Relaxed crystal structures

Na2TaH6 (P-62m), relaxed in r2SCAN:
{"group": "P-62m", "cell": {"a": 5.598, "c": 3.084}, "sites": [["Na", "2c", "1/3", "2/3", 0], ["Ta", "1b", 0, 0, 0.5], ["H", "3f", 0.2124, 0, 0], ["H", "3g", 0.6703, 0, 0.5]]}

Na2Ta3S6 (P-62m), relaxed in r2SCAN:
{"group": "P-62m", "cell": {"a": 5.833, "c": 7.2}, "sites": [["Na", "2d", "1/3", "2/3", 0.5], ["Ta", "3f", 0.3333, 0, 0], ["S", "6i", 0.6678, 0, 0.2145]]}

Na2TaWO6 (R-3), relaxed in r2SCAN:
{"group": "R-3", "cell": {"a": 5.478, "c": 13.49}, "sites": [["Na", "6c", 0, 0, 0.25], ["Ta", "3a", 0, 0, 0], ["W", "3b", 0, 0, 0.5], ["O", "18f", 0.5484, -0.0044, 0.249]]}

Na3BaTa4O12 (Im-3), relaxed in r2SCAN:
{"group": "Im-3", "cell": {"a": 7.908}, "sites": [["Ba", "2a", 0, 0, 0], ["Na", "6b", 0, 0.5, 0.5], ["Ta", "8c", 0.25, 0.25, 0.25], ["O", "24g", 0, 0.2748, 0.222]]}

Na2TaN2 (P-3m1), relaxed in PBEsol:
{"group": "P-3m1", "cell": {"a": 3.126, "c": 8.84}, "sites": [["Ta", "1a", 0, 0, 0], ["N", "2d", "1/3", "2/3", 0.1246], ["Na", "2d", "1/3", "2/3", 0.6861]]}

K2Na2Ta3WO12 (R3m), relaxed in r2SCAN:
{"group": "R3m", "cell": {"a": 5.589, "c": 27.375}, "sites": [["W", "3a", 0, 0, 0], ["Ta", "3a", 0, 0, 0.2502], ["Ta", "3a", 0, 0, 0.5], ["Ta", "3a", 0, 0, 0.7498], ["K", "3a", 0, 0, 0.1249], ["K", "3a", 0, 0, 0.625], ["Na", "3a", 0, 0, 0.3757], ["Na", "3a", 0, 0, 0.8745], ["O", "9b", 0.4999, 0.5001, 0.1244], ["O", "9b", 0.5024, 0.4976, 0.374], ["O", "9b", 0.4978, 0.5022, 0.6261], ["O", "9b", 0.4999, 0.5001, 0.8755]]}

Na2TaWO6 (R32), relaxed in r2SCAN:
{"group": "R32", "cell": {"a": 5.476, "c": 26.962}, "sites": [["Na", "3a", 0, 0, 0], ["Na", "3b", 0, 0, 0.5], ["Na", "6c", 0, 0, 0.2483], ["Ta", "6c", 0, 0, 0.1244], ["W", "6c", 0, 0, 0.374], ["O", "9d", 0.544, 0, 0], ["O", "9e", 0.56, 0, 0.5], ["O", "18f", 0.4472, -0.0027, 0.2515]]}

KNaTaWO6 (R-3m), relaxed in r2SCAN:
{"group": "R-3m", "cell": {"a": 5.563, "c": 27.248}, "sites": [["K", "3a", 0, 0, 0], ["K", "3b", 0, 0, 0.5], ["Na", "6c", 0, 0, 0.2474], ["Ta", "6c", 0, 0, 0.1243], ["W", "6c", 0, 0, 0.3739], ["O", "9e", 0.5, 0, 0], ["O", "9d", 0.5, 0, 0.5], ["O", "18h", 0.498, 0.502, 0.2514]]}

RbNa3Ta2W2O12 (R-3m), relaxed in r2SCAN:
{"group": "R-3m", "cell": {"a": 5.572, "c": 27.14}, "sites": [["Na", "3a", 0, 0, 0], ["Rb", "3b", 0, 0, 0.5], ["Na", "6c", 0, 0, 0.2479], ["Ta", "6c", 0, 0, 0.1237], ["W", "6c", 0, 0, 0.3733], ["O", "9e", 0.5, 0, 0], ["O", "9d", 0.5, 0, 0.5], ["O", "18h", 0.4998, 0.5002, 0.2529]]}

KNaTaWO6 (R3m), relaxed in PBEsol:
{"group": "R3m", "cell": {"a": 5.563, "c": 27.166}, "sites": [["Na", "3a", 0, 0, 0], ["K", "3a", 0, 0, 0.4997], ["K", "3a", 0, 0, 0.2494], ["Na", "3a", 0, 0, 0.7525], ["Ta", "3a", 0, 0, 0.1235], ["Ta", "3a", 0, 0, 0.8754], ["W", "3a", 0, 0, 0.3737], ["W", "3a", 0, 0, 0.6263], ["O", "9b", 0.5006, 0.4994, 0.0003], ["O", "9b", 0.499, 0.501, 0.499], ["O", "9b", 0.4989, 0.5011, 0.252], ["O", "9b", 0.5011, 0.4989, 0.7476]]}

NaSrTa2O6 (R-3), relaxed in PBEsol:
{"group": "R-3", "cell": {"a": 5.614, "c": 27.498}, "sites": [["Ta", "3a", 0, 0, 0], ["Ta", "3b", 0, 0, 0.5], ["Ta", "6c", 0, 0, 0.2483], ["Na", "6c", 0, 0, 0.128], ["Sr", "6c", 0, 0, 0.3767], ["O", "18f", 0.5387, -0.0039, 0.1241], ["O", "18f", 0.4631, -0.0043, 0.3741]]}

Na3LaTa4O12 (Im-3), relaxed in PBEsol:
{"group": "Im-3", "cell": {"a": 7.852}, "sites": [["La", "2a", 0, 0, 0], ["Na", "6b", 0, 0.5, 0.5], ["Ta", "8c", 0.25, 0.25, 0.25], ["O", "24g", 0, 0.2747, 0.211]]}

Na2BaCaTa4O12 (Immm), relaxed in PBEsol:
{"group": "Immm", "cell": {"a": 7.929, "b": 7.872, "c": 7.922}, "sites": [["Ba", "2a", 0, 0, 0], ["Ca", "2b", 0, 0.5, 0.5], ["Na", "2c", 0.5, 0.5, 0], ["Na", "2d", 0.5, 0, 0.5], ["Ta", "8k", 0.25, 0.25, 0.25], ["O", "8l", 0, 0.2819, 0.2261], ["O", "8m", 0.2192, 0, 0.2772], ["O", "8n", 0.2768, 0.2138, 0]]}

KNaTaWO6 (R3m), relaxed in r2SCAN:
{"group": "R3m", "cell": {"a": 5.568, "c": 27.185}, "sites": [["Na", "3a", 0, 0, 0], ["K", "3a", 0, 0, 0.4997], ["K", "3a", 0, 0, 0.2496], ["Na", "3a", 0, 0, 0.7522], ["Ta", "3a", 0, 0, 0.1235], ["Ta", "3a", 0, 0, 0.8754], ["W", "3a", 0, 0, 0.3737], ["W", "3a", 0, 0, 0.6265], ["O", "9b", 0.5007, 0.4993, 0.0004], ["O", "9b", 0.4989, 0.5011, 0.499], ["O", "9b", 0.499, 0.501, 0.252], ["O", "9b", 0.5009, 0.4991, 0.7476]]}

KNaTaWO6 (P4/mmm), relaxed in r2SCAN:
{"group": "P4/mmm", "cell": {"a": 3.933, "c": 15.735}, "sites": [["K", "1c", 0.5, 0.5, 0], ["K", "1d", 0.5, 0.5, 0.5], ["Na", "2h", 0.5, 0.5, 0.2507], ["W", "2g", 0, 0, 0.1242], ["Ta", "2g", 0, 0, 0.3725], ["O", "1a", 0, 0, 0], ["O", "1b", 0, 0, 0.5], ["O", "2g", 0, 0, 0.2472], ["O", "4i", 0, 0.5, 0.1254], ["O", "4i", 0, 0.5, 0.3705]]}

KNaTaWO6 (P4bm), relaxed in r2SCAN:
{"group": "P4bm", "cell": {"a": 5.537, "c": 15.757}, "sites": [["K", "2b", 0.5, 0, 0], ["K", "2b", 0.5, 0, 0.2504], ["Na", "2b", 0.5, 0, 0.5021], ["Na", "2b", 0.5, 0, 0.7497], ["W", "2a", 0, 0, 0.1245], ["Ta", "2a", 0, 0, 0.3775], ["Ta", "2a", 0, 0, 0.6274], ["W", "2a", 0, 0, 0.8762], ["O", "2a", 0, 0, 0.0001], ["O", "2a", 0, 0, 0.2505], ["O", "2a", 0, 0, 0.5035], ["O", "2a", 0, 0, 0.7535], ["O", "4c", 0.2499, 0.7499, 0.1247], ["O", "4c", 0.2725, 0.7725, 0.3797], ["O", "4c", 0.2053, 0.7053, 0.629], ["O", "4c", 0.2497, 0.7497, 0.875]]}

KNaTaWO6 (P4bm), relaxed in r2SCAN:
{"group": "P4bm", "cell": {"a": 5.561, "c": 7.869}, "sites": [["K", "2b", 0.5, 0, 0], ["Na", "2b", 0.5, 0, 0.4997], ["W", "2a", 0, 0, 0.2502], ["Ta", "2a", 0, 0, 0.7454], ["O", "2a", 0, 0, 0.0019], ["O", "2a", 0, 0, 0.4939], ["O", "4c", 0.2501, 0.7501, 0.2523], ["O", "4c", 0.2611, 0.7611, 0.7421]]}
